Relaxed structures from a DFT study of N in place of O at the 180° domain wall on (100) in tetragonal BaTiO3

They can include metastable forms and reference structures, such as a clean host or a free molecule. Learned potentials proposed many of the starting structures, and made any amorphous part.

The defect with the wall at one place (Ba36NO107Ti36, charge -1), relaxed in r2SCAN+rVV10:
180
Lattice="8.3186 0 0 0 7.8106 0 -0.0004 0 35.1627" pbc="T T T"
Ba 4.139 0.019 0.003
Ba 8.298 0.019 0.003
O 2.06 1.971 0.011
O 6.219 1.971 0.011
Ba 4.139 3.925 0.003
Ba 8.298 3.925 0.003
O 2.06 5.876 0.011
O 6.22 5.877 0.013
O 2.109 0.019 1.959
O 6.268 0.019 1.959
O 0.096 1.971 1.963
Ti 1.929 1.972 1.957
O 4.255 1.971 1.963
Ti 6.088 1.972 1.957
O 2.109 3.924 1.959
O 6.268 3.924 1.959
O 0.096 5.877 1.964
Ti 1.929 5.878 1.957
O 4.254 5.877 1.963
Ti 6.088 5.878 1.957
Ba 4.083 0.019 3.911
Ba 8.242 0.019 3.911
O 2.109 1.971 3.911
O 6.268 1.971 3.911
Ba 4.083 3.924 3.911
Ba 8.242 3.924 3.911
O 2.109 5.877 3.911
O 6.268 5.877 3.911
O 2.104 0.019 5.86
O 6.263 0.019 5.859
O 0.097 1.972 5.861
Ti 1.924 1.971 5.866
O 4.256 1.972 5.861
Ti 6.083 1.971 5.866
O 2.104 3.924 5.86
O 6.263 3.924 5.859
O 0.097 5.877 5.861
Ti 1.924 5.877 5.865
O 4.256 5.877 5.861
Ti 6.083 5.876 5.866
Ba 4.083 0.019 7.817
Ba 8.241 0.019 7.816
O 2.108 1.971 7.808
O 6.268 1.971 7.807
Ba 4.083 3.924 7.817
Ba 8.242 3.924 7.816
O 2.108 5.877 7.808
O 6.268 5.877 7.806
O 2.107 0.019 9.761
O 6.267 0.019 9.759
O 0.095 1.972 9.76
Ti 1.928 1.972 9.775
O 4.254 1.971 9.76
Ti 6.087 1.972 9.775
O 2.107 3.924 9.761
O 6.267 3.923 9.759
O 0.095 5.877 9.76
Ti 1.928 5.877 9.775
O 4.254 5.877 9.759
Ti 6.087 5.878 9.777
Ba 4.136 0.019 11.724
Ba 8.295 0.019 11.725
O 2.06 1.972 11.709
O 6.22 1.971 11.707
Ba 4.137 3.926 11.725
Ba 8.296 3.925 11.725
O 2.06 5.877 11.707
O 6.22 5.876 11.705
O 2.011 0.02 13.658
O 6.171 0.019 13.655
Ti 2.194 1.972 13.69
O 4.026 1.972 13.671
Ti 6.351 1.974 13.69
O 8.185 1.972 13.675
O 2.011 3.923 13.659
O 6.17 3.922 13.655
Ti 2.191 5.877 13.691
O 4.025 5.877 13.671
Ti 6.353 5.879 13.695
O 8.187 5.877 13.67
Ba 0.042 0.02 15.636
Ba 4.204 0.017 15.635
O 2.025 1.971 15.615
O 6.171 1.971 15.61
Ba 0.042 3.925 15.637
Ba 4.204 3.927 15.635
O 2.018 5.877 15.608
O 6.178 5.876 15.602
O 2.03 0.022 17.563
O 6.181 0.02 17.561
Ti 2.22 1.972 17.599
O 4.039 1.971 17.581
Ti 6.357 1.973 17.597
O 8.182 1.972 17.564
O 2.031 3.921 17.562
O 6.181 3.923 17.561
Ti 2.207 5.878 17.599
O 4.035 5.878 17.566
Ti 6.364 5.878 17.608
O 8.194 5.877 17.564
Ba 0.049 0.028 19.536
O 2.033 1.97 19.524
O 6.186 1.971 19.522
Ba 0.049 3.918 19.536
O 2.033 5.875 19.5
O 6.189 5.877 19.498
Ba 4.211 3.951 19.572
Ba 4.212 7.806 19.572
O 2.034 0.041 21.492
O 6.187 0.044 21.493
Ti 2.21 1.975 21.493
O 4.039 1.971 21.494
Ti 6.372 1.973 21.493
O 8.203 1.971 21.492
O 2.035 3.899 21.493
O 6.187 3.899 21.493
Ti 2.098 5.881 21.493
O 3.964 5.876 21.493
Ti 6.471 5.879 21.493
N 8.259 5.878 21.492
Ba 0.049 0.028 23.449
Ba 0.049 3.919 23.449
Ba 4.213 3.952 23.414
Ba 4.214 7.806 23.414
O 2.032 1.97 23.461
O 6.189 1.972 23.464
O 2.032 5.875 23.486
O 6.192 5.877 23.487
O 2.032 0.021 25.422
O 6.184 0.02 25.424
Ti 2.221 1.975 25.387
O 4.041 1.971 25.403
Ti 6.359 1.973 25.389
O 8.184 1.972 25.423
O 2.033 3.919 25.423
O 6.183 3.923 25.425
Ti 2.208 5.88 25.387
O 4.037 5.878 25.418
Ti 6.367 5.878 25.378
O 8.197 5.877 25.422
Ba 0.046 0.02 27.349
Ba 0.046 3.925 27.349
Ba 4.207 3.928 27.35
Ba 4.207 0.018 27.35
O 2.027 1.97 27.37
O 6.172 1.971 27.375
O 2.02 5.876 27.378
O 6.179 5.877 27.383
O 2.021 0.019 29.323
O 6.181 0.019 29.326
Ti 2.203 1.973 29.295
O 4.029 1.972 29.317
Ti 6.36 1.975 29.296
O 8.188 1.972 29.312
O 2.022 3.922 29.323
O 6.181 3.922 29.326
Ti 2.2 5.879 29.295
O 4.028 5.877 29.317
Ti 6.361 5.88 29.291
O 8.189 5.877 29.317
Ba 0.039 0.02 31.257
Ba 4.199 0.019 31.259
O 2.014 1.971 31.272
O 6.175 1.971 31.274
Ba 0.039 3.925 31.257
Ba 4.2 3.926 31.259
O 2.014 5.876 31.274
O 6.173 5.876 31.277
O 2.01 0.018 33.225
O 6.17 0.019 33.227
Ti 2.191 1.973 33.205
O 4.024 1.972 33.214
Ti 6.351 1.972 33.205
O 8.185 1.972 33.215
O 2.01 3.923 33.225
O 6.17 3.924 33.227
Ti 2.19 5.878 33.205
O 4.024 5.877 33.215
Ti 6.351 5.878 33.202
O 8.185 5.877 33.215

The defect with the wall at one place (Ba36NO107Ti36, charge -1), relaxed in r2SCAN+rVV10:
180
Lattice="8.3186 0 0 0 7.8106 0 -0.0004 0 35.1627" pbc="T T T"
Ba 4.153 0.019 0.002
Ba 8.313 0.019 0.002
Ba 4.153 3.925 0.002
Ba 8.313 3.925 0.002
O 2.119 0.019 1.933
O 6.279 0.02 1.936
O 4.264 1.972 1.948
O 2.119 3.923 1.933
O 6.279 3.923 1.936
O 0.103 5.877 1.948
O 4.266 5.877 1.948
O 0.105 1.972 1.952
Ti 1.939 1.972 1.968
Ti 6.096 1.972 1.968
Ti 1.937 5.877 1.973
Ti 6.099 5.877 1.969
Ba 4.087 0.017 3.913
Ba 8.248 0.019 3.914
O 2.119 1.972 3.888
O 6.266 1.971 3.893
Ba 4.087 3.927 3.913
Ba 8.248 3.924 3.914
O 2.113 5.877 3.88
O 6.272 5.877 3.885
O 2.11 0.02 5.838
O 6.26 0.022 5.84
O 0.109 1.972 5.841
O 2.11 3.923 5.838
O 6.26 3.921 5.84
O 0.097 5.877 5.841
O 4.256 5.877 5.844
Ti 1.934 1.971 5.875
O 4.251 1.972 5.859
Ti 6.071 1.972 5.877
Ti 1.926 5.877 5.886
Ti 6.084 5.877 5.877
Ba 8.242 0.027 7.814
O 2.105 1.971 7.8
O 6.258 1.971 7.802
Ba 4.079 3.95 7.85
Ba 8.242 3.917 7.814
O 2.101 5.877 7.776
O 6.259 5.876 7.778
Ba 4.079 7.805 7.85
O 2.104 0.043 9.77
O 6.257 0.042 9.77
O 0.089 1.971 9.77
Ti 1.919 1.972 9.771
O 4.252 1.972 9.771
Ti 6.081 1.972 9.771
O 2.104 3.9 9.77
O 6.258 3.899 9.77
N 0.032 5.877 9.77
Ti 1.82 5.877 9.771
O 4.328 5.876 9.771
Ti 6.194 5.878 9.771
Ba 8.241 0.027 11.727
O 2.103 1.971 11.741
O 6.258 1.97 11.739
Ba 8.241 3.917 11.727
Ba 4.077 3.951 11.692
Ba 4.077 7.805 11.691
O 2.099 5.877 11.765
O 6.259 5.875 11.763
O 2.107 0.02 13.702
O 6.257 0.02 13.7
O 0.107 1.971 13.7
Ti 1.932 1.972 13.667
O 4.249 1.971 13.681
Ti 6.069 1.974 13.666
O 2.107 3.923 13.702
O 6.258 3.919 13.7
O 0.094 5.877 13.7
Ti 1.924 5.877 13.656
O 4.254 5.876 13.696
Ti 6.082 5.88 13.665
Ba 4.083 0.017 15.628
Ba 8.244 0.019 15.626
O 6.263 1.97 15.647
Ba 4.083 3.928 15.628
Ba 8.244 3.924 15.626
O 2.118 1.972 15.653
O 2.111 5.877 15.66
O 6.27 5.875 15.655
O 2.108 0.02 17.604
O 6.268 0.019 17.6
O 0.102 1.971 17.59
Ti 1.929 1.972 17.573
O 4.261 1.972 17.594
Ti 6.087 1.973 17.573
O 2.108 3.924 17.604
O 6.268 3.922 17.601
O 0.1 5.877 17.594
Ti 1.928 5.877 17.568
O 4.262 5.877 17.594
Ti 6.09 5.878 17.572
Ba 4.09 0.018 19.536
Ba 8.25 0.019 19.535
O 6.275 1.971 19.55
Ba 4.09 3.925 19.536
Ba 8.25 3.925 19.535
O 2.115 1.972 19.552
O 2.115 5.877 19.554
O 6.275 5.876 19.552
O 2.119 0.019 21.504
O 6.278 0.019 21.503
O 0.104 1.971 21.492
Ti 1.937 1.972 21.482
O 4.264 1.972 21.492
Ti 6.097 1.972 21.482
O 2.119 3.923 21.504
O 6.278 3.923 21.503
O 0.104 5.877 21.492
Ti 1.938 5.878 21.48
O 4.265 5.877 21.492
Ti 6.098 5.878 21.482
Ba 4.15 0.019 23.444
Ba 8.31 0.019 23.444
Ba 4.15 3.925 23.444
Ba 8.31 3.925 23.444
O 2.069 1.971 23.452
O 6.228 1.971 23.451
O 2.069 5.876 23.453
O 6.229 5.876 23.452
O 2.021 0.018 25.399
O 6.18 0.018 25.399
Ti 2.201 1.973 25.397
O 4.034 1.972 25.403
Ti 6.36 1.973 25.398
O 8.193 1.971 25.403
O 2.021 3.923 25.399
O 6.18 3.923 25.399
Ti 2.201 5.878 25.397
O 4.034 5.877 25.404
Ti 6.36 5.878 25.398
O 8.193 5.877 25.404
Ba 0.047 0.02 27.351
Ba 4.205 0.02 27.351
O 2.021 1.971 27.351
O 6.18 1.97 27.351
Ba 0.047 3.925 27.351
Ba 4.205 3.925 27.351
O 2.02 5.876 27.351
O 6.18 5.876 27.351
O 2.026 0.018 29.299
O 6.185 0.018 29.3
Ti 2.205 1.973 29.306
O 4.033 1.971 29.302
Ti 6.364 1.973 29.306
O 8.191 1.971 29.302
O 2.026 3.923 29.299
O 6.185 3.923 29.3
Ti 2.205 5.879 29.307
O 4.033 5.877 29.302
Ti 6.364 5.879 29.306
O 8.191 5.877 29.302
O 2.021 1.971 31.248
O 6.18 1.971 31.248
O 2.021 5.876 31.247
O 6.181 5.876 31.247
Ba 0.047 0.02 31.257
Ba 4.206 0.019 31.257
Ba 0.047 3.925 31.257
Ba 4.206 3.925 31.257
O 2.022 0.019 33.2
O 6.182 0.019 33.201
Ti 2.202 1.973 33.215
O 4.035 1.972 33.2
Ti 6.361 1.973 33.215
O 8.194 1.972 33.2
O 2.022 3.923 33.2
O 6.182 3.923 33.201
Ti 2.202 5.878 33.217
O 4.036 5.877 33.2
Ti 6.361 5.878 33.216
O 8.194 5.877 33.2
O 2.069 1.971 35.148
O 6.229 1.971 35.15
O 2.07 5.876 35.145
O 6.229 5.876 35.147

The defect with the wall at one place (Ba36NO107Ti36, charge -1), relaxed in r2SCAN+rVV10:
180
Lattice="8.3186 0 0 0 7.8106 0 -0.0004 0 35.1627" pbc="T T T"
Ba 4.144 0.02 0.001
Ba 8.303 0.02 0.001
O 2.064 1.972 0.001
O 6.224 1.972 0.001
Ba 4.144 3.925 0.001
Ba 8.303 3.925 0.001
O 2.064 5.877 0.001
O 6.224 5.877 0.001
O 2.114 0.019 1.949
O 6.273 0.019 1.949
O 2.114 3.924 1.949
O 6.273 3.924 1.949
O 0.101 1.972 1.957
Ti 1.934 1.973 1.959
O 4.26 1.972 1.957
Ti 6.093 1.973 1.959
O 0.101 5.877 1.957
Ti 1.934 5.878 1.959
O 4.26 5.877 1.957
Ti 6.093 5.878 1.959
Ba 4.088 0.019 3.909
Ba 8.247 0.02 3.909
O 2.114 1.972 3.901
O 6.273 1.972 3.9
Ba 4.088 3.925 3.909
Ba 8.247 3.925 3.909
O 2.114 5.877 3.901
O 6.273 5.877 3.9
O 6.267 0.02 5.849
O 6.267 3.925 5.849
O 2.108 0.02 5.851
O 0.102 1.972 5.856
Ti 1.929 1.972 5.868
O 4.26 1.972 5.856
Ti 6.088 1.972 5.868
O 2.108 3.925 5.851
O 0.102 5.878 5.855
Ti 1.929 5.877 5.867
O 4.26 5.878 5.855
Ti 6.088 5.877 5.869
Ba 4.087 0.019 7.815
Ba 8.246 0.02 7.816
O 2.111 1.972 7.799
O 6.271 1.972 7.798
Ba 4.087 3.926 7.815
Ba 8.246 3.925 7.816
O 2.112 5.878 7.798
O 6.272 5.877 7.795
O 2.11 0.02 9.753
O 6.27 0.02 9.75
O 0.1 1.972 9.758
Ti 1.933 1.972 9.778
O 4.256 1.972 9.753
Ti 6.088 1.973 9.777
O 2.11 3.925 9.753
O 6.27 3.923 9.75
O 0.098 5.877 9.753
Ti 1.931 5.878 9.777
O 4.256 5.877 9.754
Ti 6.091 5.878 9.781
Ba 4.14 0.017 11.726
Ba 8.297 0.02 11.726
O 2.07 1.973 11.704
O 6.216 1.971 11.7
Ba 4.14 3.928 11.726
Ba 8.297 3.926 11.726
O 2.064 5.878 11.698
O 6.224 5.876 11.693
O 2.018 0.024 13.652
O 6.169 0.019 13.651
Ti 2.209 1.971 13.692
O 4.034 1.972 13.676
Ti 6.347 1.975 13.69
O 8.177 1.972 13.658
O 2.018 3.923 13.652
O 6.169 3.922 13.651
Ti 2.196 5.877 13.691
O 4.031 5.877 13.662
Ti 6.354 5.881 13.701
O 8.19 5.877 13.659
Ba 0.044 0.027 15.629
O 2.029 1.974 15.617
O 6.184 1.971 15.616
Ba 0.043 3.918 15.629
O 2.028 5.879 15.594
O 6.186 5.876 15.592
Ba 4.207 3.95 15.665
Ba 4.207 7.804 15.665
O 2.03 0.045 17.586
O 6.183 0.044 17.586
Ti 2.206 1.97 17.587
O 4.035 1.973 17.586
Ti 6.368 1.972 17.586
O 8.199 1.972 17.586
O 2.03 3.903 17.586
O 6.183 3.9 17.586
Ti 2.094 5.874 17.586
O 3.959 5.879 17.587
Ti 6.467 5.877 17.587
N 8.255 5.878 17.586
Ba 0.047 0.027 19.543
Ba 0.046 3.918 19.543
Ba 4.21 3.95 19.507
Ba 4.21 7.805 19.507
O 2.03 1.974 19.555
O 6.186 1.971 19.558
O 2.03 5.878 19.58
O 6.188 5.877 19.582
O 2.031 0.023 21.516
O 6.181 0.02 21.518
Ti 2.219 1.973 21.482
O 4.039 1.972 21.497
Ti 6.357 1.973 21.482
O 8.182 1.972 21.516
O 2.031 3.922 21.516
O 6.181 3.923 21.518
Ti 2.207 5.878 21.48
O 4.035 5.877 21.512
Ti 6.364 5.878 21.471
O 8.194 5.877 21.516
Ba 0.045 0.02 23.442
Ba 4.206 0.018 23.443
Ba 0.045 3.925 23.442
Ba 4.206 3.928 23.443
O 2.026 1.972 23.463
O 6.172 1.971 23.469
O 2.019 5.877 23.471
O 6.178 5.877 23.477
O 2.023 0.02 25.416
O 6.183 0.02 25.42
Ti 2.203 1.973 25.389
O 4.029 1.972 25.41
Ti 6.361 1.974 25.389
O 8.189 1.972 25.406
O 2.023 3.924 25.416
O 6.183 3.923 25.42
Ti 2.201 5.879 25.388
O 4.028 5.878 25.41
Ti 6.362 5.879 25.384
O 8.19 5.878 25.411
Ba 0.042 0.02 27.35
Ba 4.202 0.02 27.351
O 2.015 1.972 27.366
O 6.175 1.971 27.368
Ba 0.042 3.926 27.35
Ba 4.202 3.926 27.351
O 2.015 5.877 27.368
O 6.174 5.876 27.371
O 2.02 0.019 29.315
O 6.18 0.019 29.317
Ti 2.2 1.974 29.297
O 4.027 1.972 29.31
Ti 6.359 1.975 29.297
O 8.187 1.972 29.31
O 2.02 3.924 29.315
O 6.18 3.923 29.317
Ti 2.199 5.879 29.297
O 4.026 5.877 29.311
Ti 6.359 5.88 29.295
O 8.187 5.877 29.31
Ba 0.04 0.02 31.256
Ba 4.2 0.02 31.257
O 2.015 1.972 31.264
O 6.174 1.971 31.265
Ba 0.04 3.926 31.256
Ba 4.2 3.926 31.257
O 2.015 5.877 31.265
O 6.174 5.877 31.266
O 2.014 0.019 33.216
O 6.174 0.019 33.217
Ti 2.194 1.974 33.206
O 4.028 1.972 33.209
Ti 6.354 1.973 33.207
O 8.187 1.972 33.208
O 2.014 3.924 33.216
O 6.174 3.924 33.217
Ti 2.194 5.879 33.206
O 4.027 5.877 33.209
Ti 6.354 5.878 33.206
O 8.188 5.878 33.209

The defect with the wall at one place (Ba36NO107Ti36, charge -1), relaxed in r2SCAN+rVV10:
180
Lattice="8.3186 0 0 0 7.8106 0 -0.0004 0 35.1627" pbc="T T T"
Ba 4.146 0.02 0.001
Ba 8.305 0.02 0.001
O 2.067 1.972 0.002
O 6.226 1.972 0.002
Ba 4.146 3.925 0.001
Ba 8.305 3.925 0.001
O 2.067 5.877 0.002
O 6.226 5.877 0.002
O 2.117 0.019 1.949
O 6.276 0.019 1.949
O 2.117 3.924 1.949
O 6.276 3.924 1.949
O 0.104 1.972 1.957
Ti 1.937 1.973 1.959
O 4.263 1.972 1.957
Ti 6.096 1.973 1.959
O 0.104 5.877 1.957
Ti 1.937 5.878 1.959
O 4.263 5.877 1.957
Ti 6.096 5.878 1.959
Ba 4.092 0.019 3.909
Ba 8.251 0.02 3.909
O 2.118 1.972 3.901
O 6.277 1.972 3.901
Ba 4.092 3.925 3.909
Ba 8.251 3.925 3.909
O 2.118 5.877 3.901
O 6.277 5.877 3.901
O 6.272 0.02 5.849
O 6.272 3.925 5.849
O 2.113 0.02 5.85
O 0.107 1.972 5.856
Ti 1.934 1.972 5.868
O 4.266 1.972 5.856
Ti 6.093 1.972 5.869
O 2.113 3.925 5.85
O 0.107 5.878 5.856
Ti 1.934 5.877 5.868
O 4.266 5.878 5.856
Ti 6.093 5.877 5.869
Ba 4.093 0.019 7.815
Ba 8.251 0.02 7.815
O 2.119 1.973 7.799
O 6.278 1.972 7.798
Ba 4.093 3.926 7.815
Ba 8.251 3.925 7.815
O 2.12 5.878 7.798
O 6.279 5.877 7.796
O 2.113 0.021 9.749
O 6.272 0.02 9.748
O 2.113 3.925 9.749
O 6.272 3.923 9.748
O 0.107 1.972 9.759
Ti 1.935 1.972 9.776
O 4.264 1.972 9.755
Ti 6.091 1.973 9.778
O 0.106 5.877 9.755
Ti 1.933 5.878 9.777
O 4.265 5.878 9.756
Ti 6.093 5.878 9.781
Ba 4.092 0.017 11.724
Ba 8.249 0.02 11.723
O 2.123 1.973 11.699
O 6.268 1.971 11.7
Ba 4.092 3.929 11.724
Ba 8.249 3.925 11.723
O 2.116 5.878 11.694
O 6.276 5.876 11.692
O 0.116 1.972 13.647
O 0.104 5.877 13.649
O 2.12 0.022 13.655
O 6.27 0.022 13.65
Ti 1.944 1.971 13.681
O 4.254 1.972 13.667
Ti 6.079 1.975 13.688
O 2.119 3.925 13.655
O 6.27 3.919 13.65
Ti 1.938 5.877 13.684
O 4.259 5.877 13.653
Ti 6.094 5.88 13.695
Ba 8.299 0.028 15.624
O 2.07 1.974 15.615
O 6.227 1.971 15.61
Ba 8.299 3.916 15.624
O 2.069 5.879 15.592
O 6.228 5.876 15.586
Ba 4.142 3.952 15.663
Ba 4.141 7.804 15.663
O 2.017 0.046 17.584
O 6.172 0.043 17.58
Ti 2.195 1.97 17.584
O 4.031 1.973 17.588
Ti 6.357 1.972 17.587
O 8.193 1.973 17.588
O 2.017 3.903 17.583
O 6.171 3.9 17.58
Ti 2.081 5.875 17.583
O 3.953 5.879 17.59
Ti 6.458 5.877 17.586
N 8.25 5.877 17.585
Ba 0.042 0.028 19.542
Ba 0.041 3.917 19.543
Ba 4.204 3.95 19.505
Ba 4.204 7.804 19.505
O 2.026 1.974 19.555
O 6.181 1.971 19.556
O 2.024 5.878 19.58
O 6.184 5.877 19.58
O 2.027 0.023 21.516
O 6.177 0.02 21.517
Ti 2.216 1.973 21.48
O 4.036 1.972 21.497
Ti 6.352 1.973 21.483
O 8.177 1.972 21.516
O 2.027 3.922 21.516
O 6.177 3.923 21.517
Ti 2.203 5.878 21.479
O 4.031 5.877 21.512
Ti 6.36 5.878 21.472
O 8.19 5.877 21.516
Ba 0.042 0.02 23.441
Ba 4.202 0.017 23.443
Ba 0.042 3.925 23.441
Ba 4.203 3.928 23.443
O 2.023 1.972 23.464
O 6.169 1.972 23.469
O 2.016 5.878 23.472
O 6.175 5.877 23.476
O 2.02 0.02 25.416
O 6.18 0.02 25.419
Ti 2.201 1.973 25.388
O 4.027 1.972 25.41
Ti 6.358 1.974 25.389
O 8.186 1.972 25.406
O 2.02 3.923 25.416
O 6.18 3.923 25.419
Ti 2.198 5.879 25.387
O 4.026 5.878 25.41
Ti 6.36 5.879 25.384
O 8.188 5.877 25.41
Ba 0.041 0.02 27.35
Ba 0.041 3.926 27.35
Ba 4.201 0.02 27.351
O 2.014 1.972 27.366
O 6.173 1.971 27.368
Ba 4.201 3.927 27.351
O 2.013 5.877 27.368
O 6.173 5.877 27.371
O 2.02 0.019 29.315
O 6.179 0.019 29.317
Ti 2.199 1.974 29.297
O 4.026 1.972 29.309
Ti 6.359 1.975 29.297
O 8.186 1.972 29.31
O 2.02 3.924 29.315
O 6.179 3.923 29.317
Ti 2.198 5.879 29.297
O 4.026 5.877 29.31
Ti 6.358 5.88 29.295
O 8.186 5.877 29.31
Ba 0.041 0.02 31.256
Ba 4.2 0.02 31.256
O 2.015 1.972 31.264
O 6.175 1.971 31.265
Ba 0.041 3.926 31.256
Ba 4.2 3.926 31.256
O 2.015 5.877 31.265
O 6.174 5.877 31.266
O 2.015 0.019 33.216
O 6.175 0.019 33.217
Ti 2.196 1.974 33.206
O 4.029 1.972 33.208
Ti 6.355 1.973 33.206
O 8.189 1.972 33.208
O 2.015 3.924 33.216
O 6.175 3.924 33.217
Ti 2.195 5.879 33.206
O 4.029 5.877 33.208
Ti 6.355 5.878 33.205
O 8.189 5.878 33.208

The defect with the wall at one place (Ba36NO107Ti36, charge -1), relaxed in r2SCAN+rVV10:
180
Lattice="8.3186 0 0 0 7.8106 0 -0.0004 0 35.1627" pbc="T T T"
Ba 4.144 0.02 0.002
Ba 8.304 0.02 0.002
O 2.065 1.972 0.002
O 6.224 1.972 0.003
Ba 4.144 3.926 0.002
Ba 8.304 3.926 0.002
O 2.065 5.877 0.003
O 6.224 5.877 0.003
O 2.116 0.019 1.95
O 6.275 0.02 1.951
O 0.102 1.972 1.958
Ti 1.935 1.973 1.959
O 4.262 1.972 1.958
Ti 6.095 1.973 1.959
O 2.116 3.924 1.95
O 6.275 3.924 1.951
O 0.102 5.877 1.958
Ti 1.935 5.878 1.96
O 4.262 5.877 1.958
Ti 6.095 5.878 1.959
Ba 4.09 0.019 3.909
Ba 8.25 0.019 3.909
O 2.116 1.972 3.902
O 6.275 1.972 3.903
Ba 4.09 3.925 3.909
Ba 8.25 3.925 3.909
O 2.116 5.877 3.901
O 6.276 5.877 3.902
O 2.112 0.02 5.851
O 6.271 0.02 5.852
O 0.105 1.972 5.857
Ti 1.932 1.972 5.868
O 4.265 1.972 5.857
Ti 6.092 1.972 5.868
O 2.112 3.925 5.85
O 6.271 3.924 5.852
O 0.105 5.878 5.857
Ti 1.932 5.877 5.87
O 4.265 5.878 5.856
Ti 6.092 5.877 5.868
Ba 4.09 0.019 7.815
Ba 8.25 0.019 7.816
O 2.118 1.972 7.799
O 6.277 1.972 7.801
Ba 4.09 3.926 7.815
Ba 8.25 3.925 7.816
O 2.118 5.878 7.796
O 6.277 5.877 7.799
O 2.111 0.021 9.748
O 2.111 3.924 9.748
O 6.271 0.02 9.75
O 0.105 1.972 9.76
Ti 1.933 1.972 9.776
O 4.264 1.972 9.757
Ti 6.09 1.973 9.777
O 6.271 3.923 9.751
O 0.103 5.878 9.756
Ti 1.931 5.877 9.781
O 4.265 5.877 9.757
Ti 6.093 5.878 9.778
Ba 4.088 0.017 11.723
Ba 8.249 0.02 11.724
O 2.122 1.973 11.698
O 6.269 1.971 11.703
Ba 4.088 3.928 11.723
Ba 8.249 3.925 11.724
O 2.116 5.878 11.691
O 6.276 5.876 11.695
O 2.115 0.021 13.65
O 2.114 3.924 13.65
O 6.264 0.022 13.651
O 0.114 1.972 13.651
Ti 1.939 1.972 13.681
O 4.256 1.972 13.669
Ti 6.075 1.974 13.684
O 6.265 3.92 13.651
O 0.102 5.878 13.652
Ti 1.931 5.877 13.695
O 4.261 5.877 13.655
Ti 6.089 5.879 13.686
Ba 8.25 0.028 15.623
O 2.111 1.973 15.611
O 6.265 1.971 15.611
Ba 8.25 3.917 15.623
O 2.108 5.878 15.586
O 6.267 5.877 15.587
Ba 4.088 3.951 15.661
Ba 4.088 7.805 15.661
O 2.12 0.044 17.587
O 6.274 0.043 17.583
O 0.099 1.972 17.578
Ti 1.934 1.973 17.576
O 4.261 1.973 17.578
Ti 6.096 1.973 17.581
O 2.12 3.901 17.587
O 6.275 3.9 17.583
N 0.041 5.878 17.581
Ti 1.834 5.878 17.579
O 4.338 5.877 17.577
Ti 6.211 5.878 17.582
Ba 8.311 0.028 19.541
Ba 8.311 3.917 19.541
Ba 4.149 3.951 19.502
Ba 4.15 7.804 19.502
O 2.065 1.972 19.556
O 6.222 1.972 19.552
O 2.064 5.878 19.58
O 6.224 5.877 19.574
O 2.022 0.023 21.516
O 6.172 0.02 21.512
Ti 2.212 1.972 21.477
O 4.037 1.972 21.499
Ti 6.347 1.973 21.484
O 8.176 1.972 21.519
O 2.022 3.921 21.516
O 6.172 3.924 21.512
Ti 2.197 5.878 21.47
O 4.033 5.878 21.514
Ti 6.354 5.878 21.481
O 8.188 5.878 21.518
Ba 0.043 0.021 23.442
Ba 4.199 0.017 23.442
Ba 0.043 3.925 23.442
Ba 4.199 3.928 23.442
O 2.023 1.972 23.466
O 6.168 1.971 23.468
O 2.016 5.877 23.475
O 6.175 5.877 23.473
O 2.019 0.021 25.419
O 6.179 0.019 25.418
Ti 2.2 1.973 25.388
O 4.027 1.972 25.411
Ti 6.356 1.974 25.39
O 8.184 1.972 25.407
O 2.019 3.923 25.419
O 6.178 3.924 25.418
Ti 2.198 5.879 25.384
O 4.026 5.878 25.411
Ti 6.358 5.879 25.388
O 8.185 5.877 25.411
Ba 0.04 0.021 27.35
Ba 4.199 0.02 27.351
O 2.013 1.972 27.368
O 6.172 1.971 27.368
Ba 0.04 3.926 27.35
Ba 4.198 3.926 27.351
O 2.012 5.877 27.371
O 6.172 5.877 27.37
O 2.018 0.019 29.317
O 6.178 0.019 29.317
Ti 2.198 1.974 29.297
O 4.025 1.972 29.31
Ti 6.357 1.974 29.298
O 8.184 1.972 29.31
O 2.018 3.924 29.317
O 6.178 3.924 29.317
Ti 2.197 5.879 29.295
O 4.025 5.877 29.311
Ti 6.357 5.879 29.297
O 8.184 5.877 29.311
Ba 0.04 0.02 31.257
Ba 4.198 0.02 31.257
O 2.014 1.972 31.266
O 6.173 1.971 31.266
Ba 0.04 3.926 31.257
Ba 4.198 3.926 31.257
O 2.014 5.877 31.267
O 6.173 5.877 31.266
O 2.014 0.019 33.218
O 6.173 0.019 33.218
Ti 2.194 1.974 33.206
O 4.028 1.972 33.209
Ti 6.354 1.973 33.207
O 8.187 1.972 33.209
O 2.014 3.924 33.218
O 6.173 3.924 33.218
Ti 2.194 5.879 33.206
O 4.028 5.878 33.209
Ti 6.353 5.879 33.206
O 8.186 5.878 33.209
